Relaxed structures from a DFT study of the reaction O-GaMe2* + H2O → O-GaMe(OH)* + CH4 (co-reactant's ligand exchange; following O-H* + GaMe3 → O-GaMe2* + CH4; the grafted Ga is bonded to one O and one OH of the surface) on hydroxylated wurtzite ZnO(0001), with 5.6 bridging OH per nm²

They can include metastable forms and reference structures, such as a clean host or a free molecule. Learned potentials proposed many of the starting structures, and made any amorphous part.

A slab (C2GaH19O55Zn48), relaxed in r2SCAN+rVV10 with the first 54 atoms held:
125
Lattice="11.174 0 0 -5.587 9.677 0 0 0 27.5" pbc="T T F"
H 0.863 1.576 6
H 6.45 1.576 6
H 0.863 4.802 6
H 6.45 4.802 6
H 0.863 8.027 6
H 6.45 8.027 6
O 0.86 1.577 6.964
O 6.447 1.577 6.964
O 3.672 3.197 6.997
O 9.259 3.197 6.997
O 0.86 4.803 6.964
O 6.447 4.803 6.964
O -1.915 6.423 6.997
O 3.672 6.423 6.997
O 0.86 8.028 6.964
O 6.447 8.029 6.964
O -1.915 9.648 6.997
O 3.672 9.648 6.997
Zn 4.475 1.585 7.592
Zn 10.062 1.585 7.592
Zn 1.898 3.19 7.626
Zn 7.486 3.19 7.626
Zn -1.112 4.81 7.592
Zn 4.475 4.81 7.592
Zn -3.688 6.416 7.626
Zn 1.898 6.416 7.626
Zn -1.112 8.036 7.592
Zn 4.475 8.036 7.592
Zn -3.688 9.642 7.626
Zn 1.898 9.642 7.626
O 4.606 1.587 9.586
O 10.193 1.587 9.586
O 1.752 3.179 9.559
O 7.339 3.179 9.559
O -0.981 4.812 9.586
O 4.606 4.812 9.586
O 1.752 6.405 9.559
O 7.339 6.405 9.559
O -0.981 8.038 9.586
O 4.606 8.038 9.586
O -3.836 9.63 9.559
O 1.752 9.63 9.559
Zn 3.638 3.2 10.166
Zn 9.225 3.2 10.166
Zn -1.949 6.425 10.166
Zn 3.638 6.425 10.166
Zn -1.949 9.651 10.166
Zn 3.638 9.651 10.166
Zn 0.864 1.565 10.272
Zn 6.451 1.565 10.272
Zn 0.864 4.791 10.272
Zn 6.451 4.79 10.272
Zn 0.864 8.016 10.272
Zn 6.451 8.016 10.272
O 9.2 0.001 12.124
O 3.608 3.157 12.146
O 9.18 3.209 12.127
O -2.035 6.413 12.103
O 3.555 6.433 12.136
O -1.959 9.666 12.128
O 0.887 1.55 12.246
O 6.474 1.59 12.249
O 0.904 4.784 12.247
O 6.432 4.793 12.212
O 0.892 8.008 12.224
O 6.456 8.035 12.212
Zn 10.145 1.613 12.723
Zn -1.031 4.832 12.674
Zn 4.527 4.813 12.691
Zn -1.04 8.013 12.654
Zn 4.548 8.04 12.683
Zn 4.575 1.57 12.807
Zn 1.807 3.157 12.933
Zn 7.379 3.228 12.937
Zn 7.33 6.407 12.915
Zn -3.756 9.601 12.929
Zn 1.8 9.629 12.884
Zn 1.764 6.41 12.987
O 4.421 4.848 14.606
O -1.034 4.9 14.587
O -1.054 7.934 14.55
O 4.488 8.082 14.604
O 10.137 1.695 14.672
O 4.629 1.55 14.776
O 7.401 3.304 14.943
O 7.24 6.4 14.872
O -3.685 9.547 14.918
O 1.846 9.611 14.877
O 1.814 3.086 14.976
O 1.705 6.405 15.07
Zn 9.326 0.037 15.334
Zn -2.03 6.432 15.305
Zn 3.663 6.48 15.349
Zn 0.784 1.428 15.393
Zn 6.517 1.608 15.39
Zn 3.749 3.187 15.404
Zn -1.857 3.324 15.399
Zn 0.719 4.696 15.44
Zn 0.673 8.087 15.505
Zn -1.768 9.537 15.453
Zn 6.173 4.851 15.586
Zn 6.245 8.016 15.556
O 10.939 0.074 16.644
O 5.201 6.552 16.719
O 5.046 3.58 16.914
O -0.499 3.834 16.855
O -0.454 8.996 16.884
O -1.732 6.356 17.233
H 5.911 0.556 17.373
O 6.496 1.401 17.39
H -1.26 5.526 17.422
H 10.927 0.062 17.606
H 5.907 2.172 17.561
H -0.229 3.26 17.578
H 4.707 4.202 17.565
H 5.142 6.673 17.671
H -3.516 8.942 17.739
Ga -1.221 7.923 18.256
C -2.952 8.783 18.667
H 1.016 6.882 18.913
H 2.765 0.082 19.14
H -3.569 8.165 19.325
C 0.203 7.346 19.482
H 0.622 8.193 20.029
H -0.153 6.616 20.211

A slab (C2GaH19O55Zn48), relaxed in r2SCAN+rVV10 with the first 54 atoms held:
125
Lattice="11.174 0 0 -5.587 9.677 0 0 0 27.5" pbc="T T F"
H 0.863 1.576 6
H 6.45 1.576 6
H 0.863 4.802 6
H 6.45 4.802 6
H 0.863 8.027 6
H 6.45 8.027 6
O 0.86 1.577 6.964
O 6.447 1.577 6.964
O 3.672 3.197 6.997
O 9.259 3.197 6.997
O 0.86 4.803 6.964
O 6.447 4.803 6.964
O -1.915 6.423 6.997
O 3.672 6.423 6.997
O 0.86 8.028 6.964
O 6.447 8.029 6.964
O -1.915 9.648 6.997
O 3.672 9.648 6.997
Zn 4.475 1.585 7.592
Zn 10.062 1.585 7.592
Zn 1.898 3.19 7.626
Zn 7.486 3.19 7.626
Zn -1.112 4.81 7.592
Zn 4.475 4.81 7.592
Zn -3.688 6.416 7.626
Zn 1.898 6.416 7.626
Zn -1.112 8.036 7.592
Zn 4.475 8.036 7.592
Zn -3.688 9.642 7.626
Zn 1.898 9.642 7.626
O 4.606 1.587 9.586
O 10.193 1.587 9.586
O 1.752 3.179 9.559
O 7.339 3.179 9.559
O -0.981 4.812 9.586
O 4.606 4.812 9.586
O 1.752 6.405 9.559
O 7.339 6.405 9.559
O -0.981 8.038 9.586
O 4.606 8.038 9.586
O -3.836 9.63 9.559
O 1.752 9.63 9.559
Zn 3.638 3.2 10.166
Zn 9.225 3.2 10.166
Zn -1.949 6.425 10.166
Zn 3.638 6.425 10.166
Zn -1.949 9.651 10.166
Zn 3.638 9.651 10.166
Zn 0.864 1.565 10.272
Zn 6.451 1.565 10.272
Zn 0.864 4.791 10.272
Zn 6.451 4.79 10.272
Zn 0.864 8.016 10.272
Zn 6.451 8.016 10.272
O 3.57 3.17 12.12
O 9.155 3.216 12.126
O -2.017 6.417 12.098
O -1.976 9.628 12.104
O 3.634 9.638 12.148
O 0.878 1.575 12.229
O 6.494 1.585 12.22
O 0.895 4.805 12.248
O 6.432 4.759 12.219
O 3.584 6.442 12.168
O 0.921 8.038 12.24
O 6.434 8.034 12.239
Zn -1.014 8.01 12.648
Zn 4.577 1.57 12.663
Zn 10.13 1.613 12.699
Zn -1.037 4.819 12.678
Zn 4.522 4.791 12.686
Zn 4.544 8.033 12.823
Zn 1.784 3.175 12.947
Zn 7.343 6.383 12.854
Zn -3.772 9.639 12.883
Zn 1.824 9.674 12.938
Zn 7.368 3.186 12.999
Zn 1.777 6.417 12.991
O 4.553 1.507 14.568
O 10.117 1.733 14.616
O 4.426 4.722 14.606
O -1.065 4.919 14.591
O -1.013 7.933 14.553
O 7.276 6.349 14.82
O 4.556 8.03 14.818
O 7.485 0.06 14.933
O -3.704 9.636 14.882
O 1.768 3.128 14.985
O 7.351 3.22 15.01
O 1.737 6.418 15.069
Zn -1.997 6.454 15.307
Zn -1.783 9.563 15.344
Zn 9.377 0.092 15.437
Zn 3.703 3.069 15.353
Zn -1.89 3.32 15.407
Zn 3.705 6.354 15.428
Zn 6.443 8.045 15.379
Zn 0.76 8.167 15.419
Zn 0.727 1.503 15.453
Zn 0.677 4.734 15.481
Zn 6.208 4.781 15.484
Zn 6.241 1.539 15.626
O -0.287 9.376 16.668
O 10.757 0.599 16.833
O 5.126 2.894 16.796
O -0.593 3.914 16.87
O 5.08 5.885 16.904
O -1.836 6.831 17.27
H 6.067 6.989 17.449
O -4.476 7.779 17.406
H 5.562 9.615 17.417
H -0.328 3.255 17.52
H 4.788 5.19 17.505
H -3.57 7.42 17.544
H 4.905 2.491 17.642
H -1.547 5.982 17.639
H 1.359 6.805 17.736
Ga -0.706 8.291 18.145
C 0.909 7.26 18.628
H 2.827 0.039 18.681
H 1.668 7.899 19.085
H 0.688 6.449 19.325
C -1.984 9.245 19.291
H 4.11 0.353 19.858
H -2.48 8.586 20.005

A slab (C2GaH19O55Zn48), relaxed in r2SCAN+rVV10 with the first 54 atoms held:
125
Lattice="11.174 0 0 -5.587 9.677 0 0 0 27.5" pbc="T T F"
H 0.863 1.576 6
H 6.45 1.576 6
H 0.863 4.802 6
H 6.45 4.802 6
H 0.863 8.027 6
H 6.45 8.027 6
O 0.86 1.577 6.964
O 6.447 1.577 6.964
O 3.672 3.197 6.997
O 9.259 3.197 6.997
O 0.86 4.803 6.964
O 6.447 4.803 6.964
O -1.915 6.423 6.997
O 3.672 6.423 6.997
O 0.86 8.028 6.964
O 6.447 8.029 6.964
O -1.915 9.648 6.997
O 3.672 9.648 6.997
Zn 4.475 1.585 7.592
Zn 10.062 1.585 7.592
Zn 1.898 3.19 7.626
Zn 7.486 3.19 7.626
Zn -1.112 4.81 7.592
Zn 4.475 4.81 7.592
Zn -3.688 6.416 7.626
Zn 1.898 6.416 7.626
Zn -1.112 8.036 7.592
Zn 4.475 8.036 7.592
Zn -3.688 9.642 7.626
Zn 1.898 9.642 7.626
O 4.606 1.587 9.586
O 10.193 1.587 9.586
O 1.752 3.179 9.559
O 7.339 3.179 9.559
O -0.981 4.812 9.586
O 4.606 4.812 9.586
O 1.752 6.405 9.559
O 7.339 6.405 9.559
O -0.981 8.038 9.586
O 4.606 8.038 9.586
O -3.836 9.63 9.559
O 1.752 9.63 9.559
Zn 3.638 3.2 10.166
Zn 9.225 3.2 10.166
Zn -1.949 6.425 10.166
Zn 3.638 6.425 10.166
Zn -1.949 9.651 10.166
Zn 3.638 9.651 10.166
Zn 0.864 1.565 10.272
Zn 6.451 1.565 10.272
Zn 0.864 4.791 10.272
Zn 6.451 4.79 10.272
Zn 0.864 8.016 10.272
Zn 6.451 8.016 10.272
O 9.179 0.006 12.13
O 9.194 3.208 12.117
O -2.046 6.412 12.101
O -1.982 9.636 12.107
O 0.905 1.553 12.24
O 6.467 1.581 12.225
O 3.612 3.205 12.156
O 0.901 4.799 12.249
O 6.434 4.774 12.228
O 3.58 6.403 12.161
O 0.914 8.027 12.232
O 6.435 8.033 12.211
Zn -1.027 8.007 12.632
Zn 4.557 1.565 12.708
Zn 10.158 1.608 12.696
Zn -1.034 4.835 12.669
Zn 4.529 8.045 12.686
Zn 4.554 4.814 12.808
Zn 1.804 3.169 12.927
Zn 7.392 3.188 12.925
Zn 7.315 6.406 12.91
Zn -3.767 9.591 12.927
Zn 1.789 9.661 12.937
Zn 1.778 6.421 12.989
O -1.031 7.912 14.523
O 4.521 1.487 14.63
O 10.187 1.702 14.635
O -1.039 4.914 14.584
O 4.443 8.118 14.606
O 4.534 4.828 14.777
O 7.469 3.16 14.906
O 7.208 6.414 14.871
O -3.722 9.52 14.918
O 7.398 0.042 14.954
O 1.815 3.113 14.98
O 1.736 6.426 15.069
Zn 9.313 0.097 15.326
Zn -2.048 6.453 15.26
Zn 0.807 1.439 15.395
Zn 3.749 3.124 15.37
Zn -1.814 3.307 15.377
Zn 0.724 4.734 15.433
Zn 3.703 6.483 15.416
Zn -1.797 9.509 15.412
Zn 6.295 1.586 15.525
Zn 6.2 8.022 15.536
Zn 0.692 8.113 15.495
Zn 6.377 4.675 15.59
O 10.907 0.196 16.677
O 5.303 2.939 16.676
O -0.423 9.105 16.789
O -0.499 3.898 16.858
O 5.007 6.876 16.936
O -1.793 6.405 17.232
H -1.249 5.608 17.387
O 6.921 5.203 17.525
H 7.782 5.689 17.528
H 10.935 0.218 17.638
H 5.359 3.009 17.632
H -0.2 3.331 17.575
H 6.211 5.9 17.567
H 4.653 7.477 17.599
H -3.458 9.034 17.83
Ga -1.121 8.047 18.178
H 1.096 6.85 18.585
C -2.843 8.85 18.72
H 2.883 0.132 19.224
C 0.363 7.323 19.249
H -3.41 8.193 19.384
H 0.88 8.109 19.803
H 0.03 6.569 19.965

A slab (C2GaH19O55Zn48), relaxed in r2SCAN+rVV10 with the first 54 atoms held:
125
Lattice="11.174 0 0 -5.587 9.677 0 0 0 27.5" pbc="T T F"
H 0.863 1.576 6
H 6.45 1.576 6
H 0.863 4.802 6
H 6.45 4.802 6
H 0.863 8.027 6
H 6.45 8.027 6
O 0.86 1.577 6.964
O 6.447 1.577 6.964
O 3.672 3.197 6.997
O 9.259 3.197 6.997
O 0.86 4.803 6.964
O 6.447 4.803 6.964
O -1.915 6.423 6.997
O 3.672 6.423 6.997
O 0.86 8.028 6.964
O 6.447 8.029 6.964
O -1.915 9.648 6.997
O 3.672 9.648 6.997
Zn 4.475 1.585 7.592
Zn 10.062 1.585 7.592
Zn 1.898 3.19 7.626
Zn 7.486 3.19 7.626
Zn -1.112 4.81 7.592
Zn 4.475 4.81 7.592
Zn -3.688 6.416 7.626
Zn 1.898 6.416 7.626
Zn -1.112 8.036 7.592
Zn 4.475 8.036 7.592
Zn -3.688 9.642 7.626
Zn 1.898 9.642 7.626
O 4.606 1.587 9.586
O 10.193 1.587 9.586
O 1.752 3.179 9.559
O 7.339 3.179 9.559
O -0.981 4.812 9.586
O 4.606 4.812 9.586
O 1.752 6.405 9.559
O 7.339 6.405 9.559
O -0.981 8.038 9.586
O 4.606 8.038 9.586
O -3.836 9.63 9.559
O 1.752 9.63 9.559
Zn 3.638 3.2 10.166
Zn 9.225 3.2 10.166
Zn -1.949 6.425 10.166
Zn 3.638 6.425 10.166
Zn -1.949 9.651 10.166
Zn 3.638 9.651 10.166
Zn 0.864 1.565 10.272
Zn 6.451 1.565 10.272
Zn 0.864 4.791 10.272
Zn 6.451 4.79 10.272
Zn 0.864 8.016 10.272
Zn 6.451 8.016 10.272
O 9.2 0.001 12.123
O 3.609 3.157 12.147
O 9.18 3.209 12.126
O -2.036 6.413 12.103
O 3.556 6.433 12.136
O -1.959 9.666 12.128
O 0.887 1.549 12.246
O 6.473 1.59 12.249
O 0.904 4.784 12.247
O 6.432 4.793 12.212
O 0.892 8.007 12.224
O 6.456 8.035 12.212
Zn 10.146 1.613 12.721
Zn -1.031 4.831 12.673
Zn 4.527 4.813 12.692
Zn -1.04 8.013 12.653
Zn 4.549 8.04 12.683
Zn 4.575 1.57 12.808
Zn 1.807 3.156 12.934
Zn 7.379 3.227 12.937
Zn 7.329 6.407 12.914
Zn -3.756 9.6 12.929
Zn 1.8 9.629 12.884
Zn 1.765 6.41 12.988
O -1.054 7.934 14.549
O 4.421 4.848 14.607
O -1.034 4.899 14.585
O 4.489 8.085 14.604
O 10.138 1.695 14.67
O 4.628 1.55 14.777
O 7.401 3.302 14.943
O 7.239 6.397 14.872
O -3.686 9.545 14.919
O 1.846 9.611 14.876
O 1.813 3.086 14.977
O 1.706 6.405 15.072
Zn 9.326 0.039 15.333
Zn -2.031 6.432 15.302
Zn 0.784 1.428 15.395
Zn 6.516 1.608 15.392
Zn 3.747 3.188 15.405
Zn -1.856 3.323 15.397
Zn 0.719 4.696 15.439
Zn 3.665 6.483 15.35
Zn 0.674 8.085 15.503
Zn -1.769 9.535 15.453
Zn 6.174 4.849 15.585
Zn 6.246 8.016 15.556
O 10.94 0.082 16.648
O 5.199 6.558 16.721
O 5.047 3.583 16.913
O -0.498 3.833 16.854
O -0.453 8.992 16.883
O -1.734 6.349 17.23
H 5.905 0.552 17.372
O 6.488 1.399 17.39
H -1.264 5.517 17.416
H 10.925 0.075 17.609
H 5.9 2.171 17.561
H -0.222 3.254 17.571
H 4.711 4.206 17.565
H 5.129 6.69 17.671
H -3.504 8.916 17.782
Ga -1.201 7.906 18.256
C -2.924 8.764 18.701
H 1.028 6.811 18.842
H 2.8 0.066 19.167
C 0.251 7.302 19.437
H -3.525 8.147 19.373
H 0.715 8.14 19.96
H -0.097 6.587 20.185

A slab (C2GaH17O54Zn48), relaxed in r2SCAN+rVV10 with the first 54 atoms held:
122
Lattice="11.174 0 0 -5.587 9.677 0 0 0 27.5" pbc="T T F"
H 0.863 1.576 6
H 6.45 1.576 6
H 0.863 4.802 6
H 6.45 4.802 6
H 0.863 8.027 6
H 6.45 8.027 6
O 0.86 1.577 6.964
O 6.447 1.577 6.964
O 3.672 3.197 6.997
O 9.259 3.197 6.997
O 0.86 4.803 6.964
O 6.447 4.803 6.964
O -1.915 6.423 6.997
O 3.672 6.423 6.997
O 0.86 8.028 6.964
O 6.447 8.029 6.964
O -1.915 9.648 6.997
O 3.672 9.648 6.997
Zn 4.475 1.585 7.592
Zn 10.062 1.585 7.592
Zn 1.898 3.19 7.626
Zn 7.486 3.19 7.626
Zn -1.112 4.81 7.592
Zn 4.475 4.81 7.592
Zn -3.688 6.416 7.626
Zn 1.898 6.416 7.626
Zn -1.112 8.036 7.592
Zn 4.475 8.036 7.592
Zn -3.688 9.642 7.626
Zn 1.898 9.642 7.626
O 4.606 1.587 9.586
O 10.193 1.587 9.586
O 1.752 3.179 9.559
O 7.339 3.179 9.559
O -0.981 4.812 9.586
O 4.606 4.812 9.586
O 1.752 6.405 9.559
O 7.339 6.405 9.559
O -0.981 8.038 9.586
O 4.606 8.038 9.586
O -3.836 9.63 9.559
O 1.752 9.63 9.559
Zn 3.638 3.2 10.166
Zn 9.225 3.2 10.166
Zn -1.949 6.425 10.166
Zn 3.638 6.425 10.166
Zn -1.949 9.651 10.166
Zn 3.638 9.651 10.166
Zn 0.864 1.565 10.272
Zn 6.451 1.565 10.272
Zn 0.864 4.791 10.272
Zn 6.451 4.79 10.272
Zn 0.864 8.016 10.272
Zn 6.451 8.016 10.272
O 3.584 3.189 12.131
O 9.169 3.204 12.133
O -2.027 6.418 12.105
O 3.564 6.422 12.145
O -1.976 9.643 12.11
O 3.619 9.673 12.132
O 0.889 1.553 12.243
O 6.477 1.595 12.22
O 0.889 4.797 12.25
O 6.449 4.777 12.229
O 0.914 8.034 12.231
O 6.45 8.008 12.219
Zn -1.022 8.013 12.642
Zn 4.57 1.579 12.692
Zn 10.145 1.616 12.722
Zn -1.046 4.825 12.682
Zn 4.544 4.809 12.704
Zn 4.543 8.034 12.7
Zn 1.789 3.169 12.934
Zn 7.348 6.393 12.936
Zn -3.772 9.59 12.903
Zn 1.805 9.674 12.917
Zn 7.372 3.19 12.995
Zn 1.767 6.417 12.983
O -1.017 7.962 14.542
O 4.535 1.56 14.611
O 4.456 4.809 14.635
O -1.06 4.903 14.597
O 4.49 8.058 14.632
O 10.173 1.699 14.672
O 7.457 0.055 14.905
O 7.306 6.38 14.913
O -3.71 9.521 14.892
O 1.783 3.112 14.986
O 7.393 3.2 14.99
O 1.718 6.423 15.065
Zn 9.346 0.048 15.32
Zn 3.719 3.154 15.335
Zn -1.969 6.466 15.341
Zn -1.79 9.579 15.334
Zn 0.803 1.419 15.382
Zn -1.87 3.308 15.399
Zn 3.679 6.44 15.362
Zn 0.728 8.16 15.441
Zn 0.688 4.731 15.462
Zn 6.247 1.539 15.636
Zn 6.224 4.779 15.574
Zn 6.255 7.98 15.561
O 10.967 0.046 16.652
O 5.275 3.144 16.702
O 5.252 6.428 16.706
O -0.251 9.464 16.66
O -0.536 3.863 16.875
O -1.171 6.749 17.134
H -0.229 3.245 17.544
H -0.954 5.9 17.543
H 10.951 0.043 17.613
H 5.157 3.107 17.655
H 5.152 6.455 17.662
H -3.294 9.073 17.71
Ga -0.842 8.428 18.127
C -2.653 9.068 18.599
H 1.504 7.624 18.723
H 2.955 0.411 18.992
C 0.671 8.013 19.316
H -3.131 8.428 19.344
H 1.024 8.904 19.839
H 0.416 7.263 20.068

A slab (C2GaH17O54Zn48), relaxed in r2SCAN+rVV10 with the first 54 atoms held:
122
Lattice="11.174 0 0 -5.587 9.677 0 0 0 27.5" pbc="T T F"
H 0.863 1.576 6
H 6.45 1.576 6
H 0.863 4.802 6
H 6.45 4.802 6
H 0.863 8.027 6
H 6.45 8.027 6
O 0.86 1.577 6.964
O 6.447 1.577 6.964
O 3.672 3.197 6.997
O 9.259 3.197 6.997
O 0.86 4.803 6.964
O 6.447 4.803 6.964
O -1.915 6.423 6.997
O 3.672 6.423 6.997
O 0.86 8.028 6.964
O 6.447 8.029 6.964
O -1.915 9.648 6.997
O 3.672 9.648 6.997
Zn 4.475 1.585 7.592
Zn 10.062 1.585 7.592
Zn 1.898 3.19 7.626
Zn 7.486 3.19 7.626
Zn -1.112 4.81 7.592
Zn 4.475 4.81 7.592
Zn -3.688 6.416 7.626
Zn 1.898 6.416 7.626
Zn -1.112 8.036 7.592
Zn 4.475 8.036 7.592
Zn -3.688 9.642 7.626
Zn 1.898 9.642 7.626
O 4.606 1.587 9.586
O 10.193 1.587 9.586
O 1.752 3.179 9.559
O 7.339 3.179 9.559
O -0.981 4.812 9.586
O 4.606 4.812 9.586
O 1.752 6.405 9.559
O 7.339 6.405 9.559
O -0.981 8.038 9.586
O 4.606 8.038 9.586
O -3.836 9.63 9.559
O 1.752 9.63 9.559
Zn 3.638 3.2 10.166
Zn 9.225 3.2 10.166
Zn -1.949 6.425 10.166
Zn 3.638 6.425 10.166
Zn -1.949 9.651 10.166
Zn 3.638 9.651 10.166
Zn 0.864 1.565 10.272
Zn 6.451 1.565 10.272
Zn 0.864 4.791 10.272
Zn 6.451 4.79 10.272
Zn 0.864 8.016 10.272
Zn 6.451 8.016 10.272
O 3.585 3.189 12.131
O 9.169 3.204 12.133
O -2.028 6.418 12.105
O 3.565 6.422 12.145
O -1.976 9.643 12.11
O 3.62 9.674 12.132
O 0.889 1.553 12.244
O 6.477 1.595 12.221
O 0.89 4.797 12.25
O 6.449 4.777 12.229
O 0.915 8.034 12.232
O 6.449 8.008 12.218
Zn -1.022 8.013 12.641
Zn 4.569 1.579 12.693
Zn 10.146 1.617 12.724
Zn -1.046 4.825 12.682
Zn 4.544 4.809 12.705
Zn 4.543 8.034 12.701
Zn 1.79 3.169 12.933
Zn 7.348 6.393 12.934
Zn -3.772 9.59 12.903
Zn 1.806 9.674 12.916
Zn 7.372 3.19 12.995
Zn 1.767 6.417 12.984
O -1.016 7.96 14.541
O 4.534 1.559 14.613
O 4.458 4.809 14.636
O -1.059 4.903 14.596
O 4.488 8.058 14.632
O 10.173 1.7 14.675
O 7.457 0.056 14.904
O 7.302 6.381 14.91
O -3.71 9.521 14.893
O 1.783 3.113 14.986
O 7.393 3.199 14.991
O 1.719 6.423 15.066
Zn 9.346 0.048 15.32
Zn 3.72 3.155 15.336
Zn -1.973 6.467 15.337
Zn -1.79 9.577 15.335
Zn 0.804 1.418 15.383
Zn -1.87 3.31 15.4
Zn 3.679 6.44 15.364
Zn 0.73 8.16 15.436
Zn 0.689 4.73 15.462
Zn 6.247 1.538 15.638
Zn 6.227 4.779 15.573
Zn 6.253 7.981 15.564
O 10.971 0.044 16.654
O 5.275 3.144 16.703
O 5.25 6.431 16.708
O -0.249 9.46 16.657
O -0.539 3.872 16.877
O -1.207 6.751 17.141
H -0.97 5.9 17.536
H 10.949 0.048 17.615
H -0.236 3.265 17.558
H 5.157 3.113 17.657
H 5.143 6.458 17.663
H -3.258 9.136 17.783
Ga -0.818 8.418 18.129
H 1.539 7.575 18.616
C -2.598 9.093 18.659
H 3.049 0.426 19.074
C 0.735 7.96 19.25
H -3.079 8.45 19.4
H 1.121 8.832 19.782
H 0.5 7.194 19.992

A slab (CGaH15O55Zn48), relaxed in r2SCAN+rVV10 with the first 54 atoms held:
120
Lattice="11.174 0 0 -5.587 9.677 0 0 0 27.5" pbc="T T F"
H 0.863 1.576 6
H 6.45 1.576 6
H 0.863 4.802 6
H 6.45 4.802 6
H 0.863 8.027 6
H 6.45 8.027 6
O 0.86 1.577 6.964
O 6.447 1.577 6.964
O 3.672 3.197 6.997
O 9.259 3.197 6.997
O 0.86 4.803 6.964
O 6.447 4.803 6.964
O -1.915 6.423 6.997
O 3.672 6.423 6.997
O 0.86 8.028 6.964
O 6.447 8.029 6.964
O -1.915 9.648 6.997
O 3.672 9.648 6.997
Zn 4.475 1.585 7.592
Zn 10.062 1.585 7.592
Zn 1.898 3.19 7.626
Zn 7.486 3.19 7.626
Zn -1.112 4.81 7.592
Zn 4.475 4.81 7.592
Zn -3.688 6.416 7.626
Zn 1.898 6.416 7.626
Zn -1.112 8.036 7.592
Zn 4.475 8.036 7.592
Zn -3.688 9.642 7.626
Zn 1.898 9.642 7.626
O 4.606 1.587 9.586
O 10.193 1.587 9.586
O 1.752 3.179 9.559
O 7.339 3.179 9.559
O -0.981 4.812 9.586
O 4.606 4.812 9.586
O 1.752 6.405 9.559
O 7.339 6.405 9.559
O -0.981 8.038 9.586
O 4.606 8.038 9.586
O -3.836 9.63 9.559
O 1.752 9.63 9.559
Zn 3.638 3.2 10.166
Zn 9.225 3.2 10.166
Zn -1.949 6.425 10.166
Zn 3.638 6.425 10.166
Zn -1.949 9.651 10.166
Zn 3.638 9.651 10.166
Zn 0.864 1.565 10.272
Zn 6.451 1.565 10.272
Zn 0.864 4.791 10.272
Zn 6.451 4.79 10.272
Zn 0.864 8.016 10.272
Zn 6.451 8.016 10.272
O 9.231 0 12.123
O 3.603 3.166 12.142
O 9.163 3.223 12.139
O 3.565 6.402 12.145
O -1.999 6.452 12.123
O -1.973 9.641 12.119
O 0.875 1.582 12.227
O 6.468 1.606 12.216
O 6.461 4.774 12.232
O 0.903 8.027 12.235
O 6.432 7.971 12.202
O 0.889 4.79 12.252
Zn 4.579 1.561 12.747
Zn 10.138 1.634 12.724
Zn -1.045 4.837 12.692
Zn 4.557 4.794 12.706
Zn -1.013 8.038 12.733
Zn 4.533 8.023 12.694
Zn -3.812 9.59 12.804
Zn 7.399 0.003 12.866
Zn 1.807 3.172 12.934
Zn 7.367 6.384 12.934
Zn 7.369 3.183 13.018
Zn 1.767 6.413 12.974
O 4.484 4.769 14.64
O -1.045 4.956 14.613
O 4.465 8.031 14.629
O 4.563 1.488 14.682
O -1.003 1.743 14.675
O -0.977 8.073 14.663
O 7.516 0.083 14.808
O -3.868 9.506 14.753
O 7.347 6.379 14.913
O 1.817 3.106 14.988
O 7.402 3.199 15.011
O 1.734 6.406 15.053
Zn 9.379 0.059 15.284
Zn 3.689 6.397 15.347
Zn -1.984 9.612 15.31
Zn 0.797 1.437 15.356
Zn 3.761 3.115 15.37
Zn -1.868 3.35 15.406
Zn -1.93 6.52 15.365
Zn 0.712 4.719 15.456
Zn 6.239 7.95 15.497
Zn 0.854 8.189 15.457
Zn 6.254 4.764 15.583
Zn 6.293 1.459 15.725
O 11 0.044 16.663
O 5.298 3.11 16.734
O 5.279 6.395 16.688
O -0.518 3.905 16.88
O 0.385 9.414 16.914
O -1.309 6.924 17.235
O -2.364 9.629 17.288
H -0.201 3.277 17.536
H -3.25 9.311 17.49
H 10.808 0.11 17.603
H 5.187 6.414 17.645
H 5.146 3.056 17.681
H -1.049 6.123 17.706
Ga -0.869 8.666 17.989
C -0.745 8.549 19.932
H 0.171 8.038 20.231
H -1.594 8.002 20.346
H -0.732 9.548 20.37
